Relaxed structures: C2/m Sr2Ru3O10(100) on Fm-3m Al(111)

3 cells of Sr2Ru3O10(100) on 16 of Al(111), with [010] along [10-1]; the film is strained by +1.8% and −0.7% in the plane and −0.5% along its normal. The learned potential PET-MAD placed the film on the substrate, for up to three pairs of terminations. DFT then relaxed up to 6 Å on each side of the interface, with the rest of the substrate held and the rest of the film rigid, and the same atoms of each slab alone.

The interface (96 Al, 90 O, 27 Ru and 18 Sr atoms), relaxed in r2SCAN+rVV10:
231
Lattice="5.6254 0 0 0 19.4869 0 0 0 43.2" pbc="T T F"
Al 1.405 0.803 7.428
Al 4.217 0.803 7.428
Al 2.811 3.239 7.428
Al 5.624 3.239 7.428
Al 1.405 5.675 7.428
Al 4.217 5.675 7.428
Al 2.811 8.111 7.428
Al 5.624 8.111 7.428
Al 1.405 10.546 7.428
Al 4.217 10.546 7.428
Al 2.811 12.982 7.428
Al 5.624 12.982 7.428
Al 1.405 15.418 7.428
Al 4.217 15.418 7.428
Al 2.811 17.854 7.428
Al 5.624 17.854 7.428
Al 0.002 1.62 9.746
Al 2.814 1.62 9.746
Al 1.408 4.056 9.746
Al 4.221 4.056 9.746
Al 0.002 6.492 9.746
Al 2.814 6.492 9.746
Al 1.408 8.927 9.746
Al 4.221 8.927 9.746
Al 0.002 11.363 9.746
Al 2.814 11.363 9.746
Al 1.408 13.799 9.746
Al 4.221 13.799 9.746
Al 0.002 16.235 9.746
Al 2.814 16.235 9.746
Al 1.408 18.671 9.746
Al 4.221 18.671 9.746
Al 0 0 12.043
Al 2.813 0 12.043
Al 1.406 2.436 12.043
Al 4.219 2.436 12.043
Al 0 4.872 12.043
Al 2.813 4.872 12.043
Al 1.406 7.308 12.043
Al 4.219 7.308 12.043
Al 0 9.743 12.043
Al 2.813 9.743 12.043
Al 1.406 12.179 12.043
Al 4.219 12.179 12.043
Al 0 14.615 12.043
Al 2.813 14.615 12.043
Al 1.406 17.051 12.043
Al 4.219 17.051 12.043
Al 1.406 0.812 14.339
Al 4.219 0.812 14.339
Al 0 3.248 14.339
Al 2.813 3.248 14.339
Al 1.406 5.684 14.339
Al 4.219 5.684 14.339
Al 0 8.12 14.339
Al 2.813 8.12 14.339
Al 1.406 10.555 14.339
Al 4.219 10.555 14.339
Al 0 12.991 14.339
Al 2.813 12.991 14.339
Al 1.406 15.427 14.339
Al 4.219 15.427 14.339
Al 0 17.863 14.339
Al 2.813 17.863 14.339
Al 0.029 11.263 16.508
Al 0.039 16.281 16.547
Al 2.819 1.638 16.623
Al 5.614 1.636 16.623
Al 2.819 6.546 16.608
Al 5.554 6.566 16.619
Al 4.199 13.743 16.648
Al 4.166 18.631 16.607
Al 1.415 18.653 16.624
Al 1.387 4.132 16.688
Al 4.206 4.101 16.655
Al 4.184 8.97 16.679
Al 1.431 13.797 16.681
Al 2.86 16.209 16.699
Al 1.415 8.941 16.78
Al 2.836 11.345 17.292
Al 5.596 12.541 18.701
Al 1.363 6.098 18.758
Al 5.287 15.14 18.807
Al 5.53 19.173 18.826
Al 1.45 2.371 18.858
Al 4.256 2.342 18.957
Al 4.144 6.705 19.041
Al 2.695 19.356 19.043
Al 2.451 14.79 19.148
O 4.264 0.686 19.752
Al 0.793 10.418 20.029
Al 3.307 11.956 19.991
Al 3.788 17.036 20.017
Al 2.946 4.395 20.103
Al 0.048 4.256 20.23
O 4.121 8.022 20.218
Al 1.037 17.14 20.172
O 2.677 13.533 20.374
Al 2.984 9.129 20.91
O 3.46 10.833 21.434
O 0.589 10.932 21.717
Sr 0.378 0.86 21.845
Sr 0.635 13.86 21.83
O 3.611 17.26 21.763
O 2.988 4.488 21.858
Sr 0.323 7.127 21.855
O 0.722 17.269 21.891
O 0.217 4.466 21.958
O 2.183 8.676 22.436
O 4.431 2.272 23.035
O 2.125 19.197 23.012
O 4.694 8.704 23.181
Ru 4.681 10.743 23.19
Ru 2.127 10.815 23.157
O 2.141 15.228 23.19
O 1.76 2.267 23.254
O 4.772 12.713 23.293
O 4.862 15.252 23.285
Ru 2.276 17.223 23.256
Ru 1.785 4.293 23.424
Ru 4.278 4.268 23.363
O 2.058 12.711 23.423
Ru 4.761 17.277 23.366
O 4.449 6.199 23.523
O 1.707 6.272 23.614
O 4.765 19.278 23.565
Ru 3.219 1.022 23.751
Ru 3.196 7.548 23.751
Ru 3.462 13.992 23.794
O 0.646 10.422 24.325
O 0.204 4.043 24.538
O 0.744 17.174 24.475
O 3.416 10.706 24.638
O 3.488 17.236 24.798
O 3.046 4.152 24.876
Sr 0.38 1.622 25.366
Sr 0.336 8.056 25.408
Sr 0.625 14.685 25.365
O 3.051 1.113 25.493
O 3.126 7.75 25.505
O 3.454 14.131 25.538
Sr 3.212 5.61 26.944
O 0.393 6.068 26.949
Sr 3.212 12.106 26.944
O 0.393 12.563 26.949
Sr 3.212 18.601 26.944
O 0.393 19.059 26.949
O 0.398 2.957 27.346
O 0.398 9.453 27.346
O 0.398 15.948 27.346
O 3.21 3.039 27.603
O 3.21 9.535 27.603
O 3.21 16.03 27.603
O 1.791 0.97 28.684
O 4.634 0.974 28.687
O 1.791 7.466 28.684
O 4.634 7.47 28.687
O 1.791 13.961 28.684
O 4.634 13.965 28.687
Ru 1.698 2.91 28.789
Ru 4.721 2.911 28.789
Ru 0.398 6.156 28.789
Ru 1.698 9.406 28.789
Ru 4.721 9.407 28.789
Ru 0.398 12.652 28.789
Ru 1.698 15.901 28.789
Ru 4.721 15.903 28.789
Ru 0.398 19.148 28.789
O 4.623 4.849 28.896
O 1.797 4.85 28.89
O 1.797 11.346 28.89
O 4.623 11.345 28.896
O 1.797 17.841 28.89
O 4.623 17.84 28.896
O 3.21 2.78 29.973
O 3.21 9.275 29.973
O 3.21 15.771 29.973
O 0.398 2.868 30.232
O 0.398 9.364 30.232
O 0.398 15.859 30.232
Sr 3.21 0.207 30.627
O 0.401 6.243 30.63
Sr 3.21 6.703 30.627
O 0.401 12.739 30.63
Sr 3.21 13.198 30.627
O 0.401 19.235 30.63
Sr 0.396 4.298 32.238
Sr 0.396 10.793 32.238
Sr 0.396 17.289 32.238
O 3.206 4.693 32.268
O 3.206 11.188 32.268
O 3.206 17.684 32.268
O 3.207 1.732 32.653
O 3.207 8.227 32.653
O 3.207 14.723 32.653
O 0.393 1.782 32.972
O 0.393 8.278 32.972
O 0.393 14.773 32.972
O 1.768 6.132 33.792
O 4.646 6.132 33.787
O 1.768 12.628 33.792
O 4.646 12.627 33.787
O 1.768 19.124 33.792
O 4.646 19.123 33.787
Ru 1.925 1.546 34.11
Ru 4.489 1.546 34.109
Ru 3.206 4.793 34.071
Ru 1.925 8.041 34.11
Ru 4.489 8.041 34.109
Ru 3.206 11.289 34.071
Ru 1.925 14.537 34.11
Ru 4.489 14.537 34.109
Ru 3.206 17.785 34.071
O 1.812 3.522 34.323
O 4.601 3.524 34.32
O 1.812 10.018 34.323
O 4.601 10.02 34.32
O 1.812 16.514 34.323
O 4.601 16.515 34.32
O 0.393 1.372 35.338
O 0.393 7.867 35.338
O 0.393 14.363 35.338
O 3.206 1.38 35.521
O 3.206 7.875 35.521
O 3.206 14.371 35.521
Sr 0.393 5.321 35.636
Sr 0.393 11.816 35.636
Sr 0.393 18.312 35.636
O 3.211 5.289 35.781
O 3.211 11.785 35.781
O 3.211 18.281 35.781

The strained slab of C2/m Sr2Ru3O10(100) alone (90 O, 27 Ru and 18 Sr atoms), relaxed in r2SCAN+rVV10:
135
Lattice="5.6254 0 0 0 19.4869 0 0 0 28" pbc="T T F"
O 3.187 0.569 7.016
O 3.142 7.146 7.011
O 3.209 13.751 7.018
Sr 0.344 0.678 7.105
O 3.167 4.481 7.248
Sr 0.375 7.1 7.171
Sr 0.334 13.631 7.177
O 0.354 17.553 7.227
O 3.174 11.008 7.261
O 0.357 4.501 7.442
O 0.358 11.033 7.46
O 3.17 17.442 7.57
O 1.772 2.339 8.505
O 4.56 2.342 8.507
O 1.772 8.872 8.528
O 4.579 8.865 8.529
O 1.681 15.374 8.581
O 4.652 15.382 8.589
Ru 3.164 1.059 8.728
Ru 1.887 4.33 8.655
Ru 4.449 4.327 8.654
Ru 3.179 7.585 8.741
Ru 1.89 10.848 8.666
Ru 4.455 10.852 8.667
Ru 1.647 17.346 8.695
Ru 4.69 17.346 8.696
Ru 3.16 14.137 8.755
O 1.627 19.266 8.949
O 1.726 6.242 8.979
O 4.617 6.251 8.968
O 1.735 12.788 8.964
O 4.601 12.776 8.98
O 4.711 19.26 8.959
O 0.355 4.103 9.797
O 0.361 10.65 9.814
O 3.169 17.259 9.914
O 3.169 4.162 10.105
O 3.172 10.684 10.113
O 0.361 17.128 10.122
O 3.178 1.083 10.536
Sr 0.348 1.521 10.531
Sr 0.373 8.031 10.545
O 3.149 7.639 10.554
O 3.192 14.165 10.569
Sr 0.342 14.491 10.581
Sr 3.17 5.626 12.161
O 0.351 6.083 12.166
Sr 3.17 12.121 12.161
O 0.351 12.579 12.166
Sr 3.17 18.617 12.161
O 0.351 19.075 12.166
O 0.356 2.973 12.562
O 0.356 9.468 12.562
O 0.356 15.964 12.562
O 3.168 3.054 12.82
O 3.168 9.55 12.82
O 3.168 16.046 12.82
O 1.749 0.986 13.9
O 4.592 0.99 13.904
O 1.749 7.481 13.9
O 4.592 7.485 13.904
O 1.749 13.977 13.9
O 4.592 13.981 13.904
Ru 1.656 2.926 14.006
Ru 4.679 2.927 14.006
Ru 0.356 6.172 14.006
Ru 1.656 9.421 14.006
Ru 4.679 9.423 14.006
Ru 0.356 12.667 14.006
Ru 1.656 15.917 14.006
Ru 4.679 15.918 14.006
Ru 0.356 19.163 14.006
O 1.755 4.866 14.107
O 4.581 4.865 14.113
O 1.755 11.361 14.107
O 4.581 11.36 14.113
O 1.755 17.857 14.107
O 4.581 17.856 14.113
O 3.168 2.795 15.19
O 3.168 9.291 15.19
O 3.168 15.787 15.19
O 0.356 2.884 15.448
O 0.356 9.379 15.448
O 0.356 15.875 15.448
Sr 3.168 0.223 15.844
O 0.359 6.259 15.847
Sr 3.168 6.718 15.844
O 0.359 12.755 15.847
Sr 3.168 13.214 15.844
O 0.359 19.25 15.847
Sr 0.354 4.313 17.455
O 3.164 4.708 17.484
Sr 0.354 10.809 17.455
O 3.164 11.204 17.484
Sr 0.354 17.305 17.455
O 3.164 17.7 17.484
O 3.165 1.747 17.87
O 3.165 8.243 17.87
O 3.165 14.738 17.87
O 0.351 1.798 18.188
O 0.351 8.293 18.188
O 0.351 14.789 18.188
O 1.726 6.148 19.009
O 4.604 6.147 19.003
O 1.726 12.644 19.009
O 4.604 12.643 19.003
O 1.726 19.139 19.009
O 4.604 19.139 19.003
Ru 1.883 1.561 19.327
Ru 4.447 1.561 19.325
Ru 3.164 4.809 19.288
Ru 1.883 8.057 19.327
Ru 4.447 8.057 19.325
Ru 3.164 11.305 19.288
Ru 1.883 14.552 19.327
Ru 4.447 14.552 19.325
Ru 3.164 17.8 19.288
O 1.77 3.538 19.54
O 4.56 3.54 19.537
O 1.77 10.034 19.54
O 4.56 10.035 19.537
O 1.77 16.529 19.54
O 4.56 16.531 19.537
O 0.351 1.387 20.555
O 0.351 7.883 20.555
O 0.351 14.379 20.555
O 3.164 1.395 20.738
O 3.164 7.891 20.738
O 3.164 14.386 20.738
Sr 0.351 5.336 20.853
Sr 0.351 11.832 20.853
Sr 0.351 18.328 20.853
O 3.169 5.305 20.997
O 3.169 11.801 20.997
O 3.169 18.296 20.997
